Relaxed surfaces of TiNb3O6 (R-3)

Miller indices refer to the conventional cell with roughly a = 8.0 Å, c = 14.5 Å. A slab's termination, or an adsorbate's site, needn't be the most stable one. Unless it was free, the lattice is the bulk crystal's, which may come from another functional.

A (10-11) slab (12 Nb, 24 O and 4 Ti atoms), relaxed in RPBE:
40
Lattice="6.7151 0 0 -1.9183 6.4352 0 0 0 26.4287" pbc="T T F"
O 0.672 4.821 7.452
O 3.416 3.444 7.928
Nb 1.333 3.145 8.22
O -0.598 2.398 8.463
Ti 4.325 1.877 8.668
O 2.285 1.315 8.87
O 2.661 6.414 8.929
Nb 0.721 5.606 9.247
Nb 3.289 4.602 9.702
O -1.245 5.147 9.848
O 4.148 2.643 10.392
Nb -0.393 3.271 10.44
Nb 2.112 2.171 10.849
O 0.196 1.42 11.184
O 2.498 0.05 11.362
O 3.498 5.4 11.65
Ti -1.425 6.071 11.792
Nb 1.557 4.728 11.903
O -0.496 4.21 12.288
O 2.279 2.912 12.761
O -1.319 6.383 13.668
O 1.456 5.085 14.141
Nb -0.597 4.567 14.525
Ti 2.385 3.224 14.637
O 4.177 3.895 14.779
O 0.381 2.809 15.067
O 2.683 1.44 15.245
Nb 0.766 0.689 15.58
O 5.446 0.217 16.037
Nb 1.353 6.024 15.988
O 2.205 4.148 16.581
Nb 4.386 4.693 16.726
Nb 0.239 3.689 17.182
O 5.014 2.881 17.5
O 0.593 1.545 17.559
Ti 5.269 0.983 17.761
O 3.476 0.462 17.966
Nb -0.373 6.15 18.208
O 4.259 5.851 18.501
O 0.288 4.474 18.977

A (10-11) slab with H added as an adsorbate (1 H, 12 Nb, 24 O and 4 Ti atoms), relaxed in RPBE with the first 28 atoms held:
41
Lattice="6.7151 0 0 -1.9183 6.4352 0 0 0 26.4287" pbc="T T F"
O 0.672 4.821 6.202
O 3.416 3.444 6.678
Nb 1.333 3.145 6.97
O -0.598 2.398 7.213
Ti 4.325 1.877 7.418
O 2.285 1.315 7.62
O 2.661 6.414 7.679
Nb 0.721 5.606 7.997
Nb 3.289 4.602 8.452
O -1.245 5.147 8.598
O 4.148 2.643 9.142
Nb -0.393 3.271 9.19
Nb 2.112 2.171 9.599
O 0.196 1.42 9.934
O 2.498 0.05 10.112
O 3.498 5.4 10.4
Ti -1.425 6.071 10.542
Nb 1.557 4.728 10.653
O -0.496 4.21 11.038
O 2.279 2.912 11.511
O -1.319 6.383 12.418
O 1.456 5.085 12.891
Nb -0.597 4.567 13.275
Ti 2.385 3.224 13.387
O 4.177 3.895 13.529
O 0.381 2.809 13.817
O 2.683 1.44 13.995
Nb 0.766 0.689 14.33
Nb 1.353 6.024 14.732
O 5.427 0.207 14.774
O 2.212 4.158 15.353
Nb 4.401 4.708 15.478
Nb 0.239 3.671 15.829
O 0.647 1.554 16.32
O 5.042 2.873 16.264
Ti 5.259 0.975 16.506
O 3.469 0.443 16.74
Nb -0.406 6.199 16.903
O 4.275 5.862 17.297
O 0.345 4.419 17.842
H 1.198 4.424 18.306

A (10-11) slab with H added as an adsorbate (1 H, 12 Nb, 24 O and 4 Ti atoms, net moment 1 μB), relaxed in RPBE with the first 28 atoms held:
41
Lattice="6.7151 0 0 -1.9183 6.4352 0 0 0 26.4287" pbc="T T F"
O 0.672 4.821 6.202
O 3.416 3.444 6.678
Nb 1.333 3.145 6.97
O -0.598 2.398 7.213
Ti 4.325 1.877 7.418
O 2.285 1.315 7.62
O 2.661 6.414 7.679
Nb 0.721 5.606 7.997
Nb 3.289 4.602 8.452
O -1.245 5.147 8.598
O 4.148 2.643 9.142
Nb -0.393 3.271 9.19
Nb 2.112 2.171 9.599
O 0.196 1.42 9.934
O 2.498 0.05 10.112
O 3.498 5.4 10.4
Ti -1.425 6.071 10.542
Nb 1.557 4.728 10.653
O -0.496 4.21 11.038
O 2.279 2.912 11.511
O -1.319 6.383 12.418
O 1.456 5.085 12.891
Nb -0.597 4.567 13.275
Ti 2.385 3.224 13.387
O 4.177 3.895 13.529
O 0.381 2.809 13.817
O 2.683 1.44 13.995
Nb 0.766 0.689 14.33
Nb 1.4 6.054 14.735
O 5.499 0.151 14.788
O 2.208 4.146 15.317
Nb 4.379 4.714 15.472
Nb 0.24 3.643 15.926
O 5.022 2.875 16.219
O 0.655 1.546 16.298
O 3.493 0.465 16.706
Ti 5.25 1.058 16.806
Nb -0.392 6.177 16.99
O 4.329 5.78 17.25
O 0.37 4.511 17.644
H 5.531 1.497 18.448

A (10-11) slab with H added as an adsorbate (1 H, 12 Nb, 24 O and 4 Ti atoms, net moment 1 μB), relaxed in RPBE with the first 28 atoms held:
41
Lattice="6.7151 0 0 -1.9183 6.4352 0 0 0 26.4287" pbc="T T F"
O 0.672 4.821 6.202
O 3.416 3.444 6.678
Nb 1.333 3.145 6.97
O -0.598 2.398 7.213
Ti 4.325 1.877 7.418
O 2.285 1.315 7.62
O 2.661 6.414 7.679
Nb 0.721 5.606 7.997
Nb 3.289 4.602 8.452
O -1.245 5.147 8.598
O 4.148 2.643 9.142
Nb -0.393 3.271 9.19
Nb 2.112 2.171 9.599
O 0.196 1.42 9.934
O 2.498 0.05 10.112
O 3.498 5.4 10.4
Ti -1.425 6.071 10.542
Nb 1.557 4.728 10.653
O -0.496 4.21 11.038
O 2.279 2.912 11.511
O -1.319 6.383 12.418
O 1.456 5.085 12.891
Nb -0.597 4.567 13.275
Ti 2.385 3.224 13.387
O 4.177 3.895 13.529
O 0.381 2.809 13.817
O 2.683 1.44 13.995
Nb 0.766 0.689 14.33
Nb 1.365 6.039 14.722
O 5.441 0.213 14.775
O 2.202 4.152 15.333
Nb 4.381 4.685 15.479
Nb 0.236 3.643 15.945
O 0.596 1.566 16.219
O 5.016 2.882 16.268
Ti 5.226 0.954 16.529
O 3.446 0.485 16.729
Nb -0.394 6.24 17.064
O 4.221 5.864 17.242
O 0.314 4.516 17.647
H 1.339 0.834 18.555

A (10-11) slab with H added as an adsorbate (1 H, 12 Nb, 24 O and 4 Ti atoms, net moment 1 μB), relaxed in RPBE with the first 28 atoms held:
41
Lattice="6.7151 0 0 -1.9183 6.4352 0 0 0 26.4287" pbc="T T F"
O 0.672 4.821 6.202
O 3.416 3.444 6.678
Nb 1.333 3.145 6.97
O -0.598 2.398 7.213
Ti 4.325 1.877 7.418
O 2.285 1.315 7.62
O 2.661 6.414 7.679
Nb 0.721 5.606 7.997
Nb 3.289 4.602 8.452
O -1.245 5.147 8.598
O 4.148 2.643 9.142
Nb -0.393 3.271 9.19
Nb 2.112 2.171 9.599
O 0.196 1.42 9.934
O 2.498 0.05 10.112
O 3.498 5.4 10.4
Ti -1.425 6.071 10.542
Nb 1.557 4.728 10.653
O -0.496 4.21 11.038
O 2.279 2.912 11.511
O -1.319 6.383 12.418
O 1.456 5.085 12.891
Nb -0.597 4.567 13.275
Ti 2.385 3.224 13.387
O 4.177 3.895 13.529
O 0.381 2.809 13.817
O 2.683 1.44 13.995
Nb 0.766 0.689 14.33
O 5.423 0.239 14.726
Nb 1.354 6.046 14.725
O 2.208 4.168 15.352
Nb 4.367 4.805 15.437
Nb 0.278 3.716 15.904
O 0.545 1.553 16.36
O 4.937 2.925 16.524
Ti 5.366 0.788 16.587
O 3.512 0.416 16.736
Nb -0.344 6.146 16.952
H 4.838 3.245 17.44
O 4.316 5.722 17.387
O 0.275 4.449 17.725

A (10-11) slab (12 Nb, 24 O and 4 Ti atoms), relaxed in r2SCAN+U:
40
Lattice="6.6397 0 0 -1.8993 6.3623 0 0 0 26.3028" pbc="T T F"
O 0.656 4.784 7.454
O 3.381 3.413 7.92
Nb 1.315 3.12 8.208
O -0.595 2.375 8.453
Ti 4.269 1.853 8.636
O 2.27 1.306 8.847
O 2.634 6.352 8.919
Nb 0.71 5.553 9.237
Nb 3.252 4.554 9.682
O -1.242 5.105 9.836
O 4.104 2.616 10.346
Nb -0.392 3.234 10.404
Nb 2.089 2.152 10.813
O 0.191 1.403 11.134
O 2.463 0.058 11.32
O 3.457 5.34 11.616
Ti -1.416 6.001 11.739
Nb 1.537 4.676 11.863
O -0.506 4.174 12.238
O 2.244 2.878 12.708
O -1.303 6.315 13.595
O 1.448 5.019 14.065
Nb -0.595 4.516 14.44
Ti 2.358 3.192 14.564
O 4.125 3.852 14.687
O 0.378 2.772 14.982
O 2.651 1.428 15.169
Nb 0.752 0.678 15.49
Nb 1.334 5.959 15.899
O 5.377 0.215 15.956
O 2.184 4.088 16.466
Nb 4.329 4.639 16.621
Nb 0.232 3.639 17.066
O 4.948 2.84 17.384
O 0.571 1.524 17.456
Ti 5.212 0.977 17.667
O 3.436 0.455 17.849
Nb -0.373 6.072 18.095
O 4.2 5.78 18.382
O 0.286 4.409 18.849

A (3-1-21) slab (24 Nb, 48 O and 8 Ti atoms), relaxed in r2SCAN+U:
80
Lattice="6.6397 0 0 0.9419 15.4404 0 0 0 28.1428" pbc="T T F"
O 0.585 4.591 7.51
O 2.529 6.598 8.313
O 3.392 3.53 8.462
Nb 1.323 3.396 8.822
Nb 0.718 6.033 8.818
O 6.064 2.76 9.367
Nb 3.219 5.336 9.57
O 5.35 5.792 9.581
Ti 4.263 2.387 9.726
O 3.482 14.19 10.052
O 2.273 1.963 10.154
O 7.02 7.578 10.371
O 4.531 0.767 10.734
Nb 6.25 4.293 10.788
O 4.136 3.706 11.027
O 6.231 13.136 11.02
O 3.443 6.816 11.058
Ti 5.322 7.193 11.106
Nb 2.611 0.188 11.363
Nb 4.158 12.989 11.408
Nb 2.108 3.533 11.605
Nb 1.542 6.261 11.556
O 2.26 12.391 11.953
O 0.667 0.003 12.104
O 0.213 2.959 12.216
O 6.101 5.87 12.186
Nb 6.103 14.904 12.159
Ti 7.115 12.011 12.296
O 5.312 8.456 12.512
O 5.112 11.585 12.714
O 2.471 1.808 12.918
O 2.239 4.955 13.068
O 0.711 10.396 13.303
Nb 2.456 13.973 13.386
Ti 0.505 1.607 13.498
O 1.426 7.449 13.461
O 5.373 0.939 13.623
O 6.956 13.383 13.562
Nb 6.036 7.132 14.042
Nb 5.481 9.854 13.959
Nb 3.445 0.444 14.101
Nb 4.942 13.162 14.184
O 4.108 6.637 14.52
Ti 2.337 5.969 14.645
O 3.467 9.633 14.581
O 1.415 0.127 14.682
Nb 1.327 9.043 14.757
O 3.072 12.62 14.84
O 0.602 2.621 15.075
O 0.37 5.768 15.225
O 5.311 11.431 15.429
O 5.111 14.56 15.631
Ti 3.307 11.005 15.847
O 2.628 4.617 15.927
O 3.38 1.706 15.956
O 2.174 7.572 16.038
Nb 4.32 8.112 15.984
O 1.523 10.625 16.19
Nb 0.733 4.043 16.538
Nb 1.299 1.315 16.587
Nb 6.265 10.027 16.735
Nb 6.87 7.388 16.78
Ti 4.159 0.382 17.037
O 6.037 0.759 17.085
O 5.345 3.869 17.116
O 4.192 9.88 17.122
Nb 3.231 3.283 17.355
O 4.949 6.808 17.409
O 3.403 15.438 17.772
O 0.568 5.613 17.989
O 6.94 8.826 18.091
Ti 5.218 5.189 18.417
O 4.131 1.784 18.562
Nb 6.262 2.239 18.573
O 3.417 4.816 18.776
Nb 2.123 1.542 19.325
Nb 1.518 4.18 19.32
O 6.089 4.046 19.681
O 0.312 0.978 19.83
O 2.256 2.985 20.633

A (21-31) slab (24 Nb, 48 O and 8 Ti atoms), relaxed in r2SCAN+U:
80
Lattice="6.6397 0 0 -0.9419 15.4404 0 0 0 27.7162" pbc="T T F"
O 1.566 10.063 7.455
O -0.384 12.189 7.779
Nb -0.248 10.28 8.182
O 6.061 8.174 8.741
O 4.391 10.109 8.969
O 2.431 12.631 9.132
Nb 2.26 10.502 9.173
Nb 0.359 12.553 9.512
Ti 4.369 8.107 9.561
O 2.49 8.485 9.71
O 6.293 4.196 9.996
O 4.332 6.334 10.177
O 5.105 12.832 10.311
Nb 0.591 8.705 10.429
Nb 4.512 4.375 10.754
Nb 5.293 10.784 10.766
Ti 3.304 12.968 10.788
O 5.152 8.713 11.167
O 4.2 2.356 11.32
O 3.178 11.182 11.261
O 1.307 13.129 11.379
O 2.508 4.254 11.518
O 0.517 6.721 11.487
Nb 0.384 4.666 11.731
Nb 1.149 11.041 11.844
Nb 5.119 6.704 12.123
Ti 2.462 2.29 12.165
O 0.6 2.639 12.296
O 1.281 9.085 12.391
O 3.54 13.884 12.477
O 2.475 0.509 12.742
O 5.907 11.236 12.671
O 3.203 6.971 12.829
Nb 5.33 2.892 12.994
Ti 1.419 7.42 13.259
Nb 1.641 14.002 13.339
Nb 3.372 4.987 13.353
O 1.266 5.402 13.702
O 3.252 2.908 13.753
O 6.058 7.3 13.86
O 1.539 11.929 13.856
O 5.287 0.88 13.963
O -0.309 13.826 14.014
Nb 5.956 5.227 14.377
Nb 4.225 14.241 14.363
Ti -0.462 11.808 14.457
Nb 3.209 0.895 14.722
O 4.394 12.257 14.887
O 6.064 3.279 14.974
O 1.69 7.992 15.045
O 4.057 5.344 15.239
O -0.324 10.143 15.325
O 1.3 1.149 15.42
Ti 6.077 1.498 15.551
Nb 2.478 12.524 15.593
Nb -0.191 8.187 15.872
Nb 0.573 14.562 15.985
O 0.441 12.507 16.229
O 5.089 14.974 16.199
O -0.349 6.099 16.337
O 4.339 1.432 16.396
O 4.419 8.046 16.456
O 2.445 10.515 16.55
Ti 4.293 6.26 16.928
Nb 2.304 8.444 16.95
Nb 3.085 14.853 16.962
Nb 0.366 10.523 17.287
O 2.492 6.396 17.405
O 3.265 12.894 17.539
O 1.304 15.033 17.72
O 5.107 10.744 18.007
Nb 0.598 6.675 18.204
Ti 3.228 11.121 18.155
Nb 5.337 8.727 18.543
O 5.166 6.597 18.584
O 3.206 9.119 18.747
O 1.537 11.055 18.976
Nb 1.205 8.948 19.535
O 1.342 7.039 19.937
O 6.031 9.166 20.262
